Relaxed structures: I41md NbP(001) on Fd-3m LiGa(100)

8 cells of NbP(001) on 5 of LiGa(100), with [110] along [01-3]; the film is strained by +2.9% and +2.9% in the plane and −2.5% along its normal. The learned potential PET-MAD placed the film on the substrate, for up to three pairs of terminations. DFT then relaxed up to 6 Å on each side of the interface, with the rest of the substrate held and the rest of the film rigid, and the same atoms of each slab alone.

The interface (40 Ga, 40 Li, 40 Nb and 40 P atoms), relaxed in r2SCAN+rVV10:
160
Lattice="4.341 8.682 0 -8.682 4.341 0 0 0 38.4" pbc="T T F"
Li -6.506 4.336 6.518
Li -2.165 4.336 6.518
Li -6.506 8.677 6.518
Li -2.165 8.677 6.518
Li 2.176 8.677 6.518
Ga -4.341 2.173 6.935
Ga 0 2.173 6.935
Ga -4.341 6.514 6.935
Ga 0 6.514 6.935
Ga -4.341 10.855 6.935
Ga -8.681 4.341 8.435
Ga -4.34 4.341 8.435
Ga 0.002 4.341 8.435
Ga -4.34 8.682 8.435
Ga 0.002 8.682 8.435
Li -2.169 2.171 8.483
Li -6.51 6.512 8.483
Li -2.169 6.512 8.483
Li 2.172 6.512 8.483
Li -2.169 10.853 8.483
Li -4.338 2.172 10.027
Li 0.003 2.172 10.027
Li -4.338 6.513 10.027
Li 0.003 6.513 10.027
Li -4.338 10.854 10.027
Ga -6.511 4.34 10.057
Ga -2.17 4.34 10.057
Ga 2.171 4.34 10.057
Ga -2.17 8.681 10.057
Ga 2.171 8.681 10.057
Li 0.001 0.001 11.59
Ga -2.17 2.17 11.607
Li -4.34 4.342 11.59
Li 0.001 4.342 11.59
Ga -6.511 6.511 11.607
Ga -2.17 6.511 11.607
Ga 2.171 6.511 11.607
Li -4.34 8.683 11.59
Li 0.001 8.683 11.59
Ga -2.17 10.852 11.607
Ga -4.409 6.52 13.146
Li -2.111 8.785 13.147
Ga -4.386 10.845 13.132
Ga 0.065 2.179 13.213
Li -2.225 4.318 13.165
Ga 0.09 6.48 13.157
Li 2.195 8.549 13.202
Li -6.493 8.679 13.185
Ga -0.077 10.869 13.172
Li -6.553 4.46 13.283
Li -2.212 2.126 14.59
Li -2.159 6.521 14.57
Ga -4.261 8.682 14.594
Ga 0.051 8.577 14.651
Ga -4.453 4.428 14.81
Ga -0.013 4.435 14.77
Ga 4.289 8.608 14.787
Li -2.533 11.028 14.966
Li 2.311 6.178 15.275
Li -6.121 6.941 15.315
Li -0.039 2.204 15.98
Ga -2.249 4.329 16.037
Ga -2.127 8.751 15.976
Li -0.073 10.745 16.043
Ga 2.128 8.726 16.207
Ga -6.636 4.52 16.481
Li -0.315 6.751 16.759
Li -3.531 6.511 16.928
Ga 1.318 4.257 17.205
Li -4.6 9.012 17.175
Ga -2.232 2.263 17.534
Li -4.424 12.044 17.505
Ga -2.123 10.775 17.711
Li -4.382 3.9 18.185
Ga -5.874 6.639 18.156
Li -1.235 4.734 18.342
Ga 2.015 6.467 18.255
Li 0.603 9.085 18.314
Li 0.103 1.725 18.426
Ga -2.11 8.138 18.452
Nb 1.014 3.881 20.024
Nb -6.647 4.882 20.041
Nb -3.41 6.088 20.031
Nb -4.49 9.297 20.006
Nb -2.315 2.748 20.113
Nb -0.174 7.1 20.11
Nb 3.083 8.213 20.116
Nb -1.237 10.322 20.137
P -4.476 3.859 20.835
P -1.222 4.923 20.838
P -0.095 1.704 20.854
P 2.035 6.014 20.922
P -5.563 7.116 20.9
P 0.927 9.273 20.901
P -3.436 11.442 20.872
P -2.357 8.198 20.988
Nb -3.943 2.237 22.79
Nb -0.664 3.312 22.767
Nb -8.281 4.401 22.769
Nb -5.013 5.482 22.768
Nb -1.761 6.555 22.794
Nb 1.49 7.655 22.79
Nb -6.096 8.741 22.794
Nb -2.871 9.842 22.802
P -1.765 1.151 23.688
P -6.109 3.325 23.686
P -2.843 4.386 23.683
P 0.405 5.48 23.693
P -7.186 6.567 23.688
P -3.934 7.644 23.703
P -0.685 8.747 23.698
P -5.028 10.92 23.701
Nb -0.137 1.687 25.572
Nb -4.478 3.857 25.572
Nb -1.222 4.942 25.572
Nb 2.033 6.028 25.572
Nb -5.564 7.113 25.572
Nb -2.308 8.198 25.572
Nb 0.948 9.283 25.572
Nb -3.393 11.454 25.572
P -2.307 2.773 26.468
P 0.949 3.858 26.468
P -6.648 4.943 26.468
P -3.392 6.029 26.468
P -0.136 7.114 26.468
P 3.12 8.199 26.468
P -4.477 9.284 26.468
P -1.221 10.37 26.468
Nb -1.757 1.146 28.333
Nb -6.098 3.316 28.333
Nb -2.842 4.402 28.333
Nb 0.414 5.487 28.333
Nb -7.183 6.572 28.333
Nb -3.927 7.657 28.333
Nb -0.672 8.743 28.333
Nb -5.013 10.913 28.333
P -3.927 2.23 29.255
P -0.671 3.315 29.255
P -8.268 4.4 29.255
P -5.012 5.486 29.255
P -1.756 6.571 29.255
P 1.5 7.656 29.255
P -6.097 8.741 29.255
P -2.841 9.826 29.255
Nb -2.295 2.772 31.181
Nb 0.961 3.857 31.181
Nb -6.636 4.943 31.181
Nb -3.38 6.028 31.181
Nb -0.124 7.113 31.181
Nb 3.132 8.198 31.181
Nb -4.465 9.284 31.181
Nb -1.21 10.369 31.181
P -0.127 1.685 31.998
P -4.468 3.856 31.998
P -1.212 4.941 31.998
P 2.044 6.026 31.998
P -5.553 7.112 31.998
P -2.297 8.197 31.998
P 0.959 9.282 31.998
P -3.382 11.453 31.998

The strained slab of I41md NbP(001) alone (40 Nb and 40 P atoms), relaxed in r2SCAN+rVV10:
80
Lattice="4.341 8.682 0 -8.682 4.341 0 0 0 25.6" pbc="T T F"
Nb -2.317 2.771 6.986
Nb 0.939 3.856 6.986
Nb -6.658 4.941 6.988
Nb -3.402 6.027 6.988
Nb -0.147 7.112 6.988
Nb 3.109 8.197 6.988
Nb -4.488 9.282 6.986
Nb -1.232 10.368 6.986
P -0.147 1.686 7.355
P -4.487 3.855 7.355
P -1.232 4.941 7.355
P 2.024 6.026 7.355
P -5.573 7.112 7.355
P -2.317 8.197 7.355
P 0.938 9.283 7.356
P -3.402 11.452 7.355
Nb -3.942 2.228 9.383
Nb -0.686 3.313 9.383
Nb -8.283 4.398 9.383
Nb -5.027 5.484 9.383
Nb -1.771 6.569 9.383
Nb 1.485 7.654 9.383
Nb -6.112 8.739 9.383
Nb -2.856 9.825 9.383
P -1.772 1.143 10.314
P -6.113 3.313 10.314
P -2.857 4.398 10.314
P 0.399 5.483 10.314
P -7.198 6.569 10.314
P -3.942 7.654 10.314
P -0.686 8.739 10.314
P -5.027 10.909 10.314
Nb -0.144 1.685 12.209
Nb -4.485 3.856 12.209
Nb -1.229 4.941 12.209
Nb 2.027 6.026 12.209
Nb -5.57 7.111 12.209
Nb -2.314 8.197 12.209
Nb 0.942 9.282 12.209
Nb -3.399 11.452 12.209
P -2.313 2.771 13.105
P 0.943 3.857 13.105
P -6.654 4.942 13.105
P -3.398 6.027 13.105
P -0.142 7.112 13.105
P 3.113 8.198 13.105
P -4.484 9.283 13.105
P -1.228 10.368 13.105
Nb -1.763 1.144 14.97
Nb -6.104 3.315 14.97
Nb -2.848 4.4 14.97
Nb 0.407 5.485 14.97
Nb -7.189 6.571 14.97
Nb -3.934 7.656 14.97
Nb -0.678 8.741 14.97
Nb -5.019 10.912 14.97
P -3.933 2.228 15.892
P -0.677 3.313 15.892
P -8.274 4.399 15.892
P -5.018 5.484 15.892
P -1.762 6.569 15.892
P 1.493 7.655 15.892
P -6.103 8.74 15.892
P -2.848 9.825 15.892
Nb -2.301 2.771 17.819
Nb 0.955 3.856 17.819
Nb -6.642 4.941 17.819
Nb -3.386 6.026 17.819
Nb -0.131 7.112 17.819
Nb 3.125 8.197 17.819
Nb -4.472 9.282 17.819
Nb -1.216 10.367 17.819
P -0.133 1.684 18.635
P -4.474 3.854 18.635
P -1.218 4.94 18.635
P 2.038 6.025 18.635
P -5.559 7.11 18.635
P -2.303 8.195 18.635
P 0.952 9.281 18.635
P -3.389 11.451 18.635
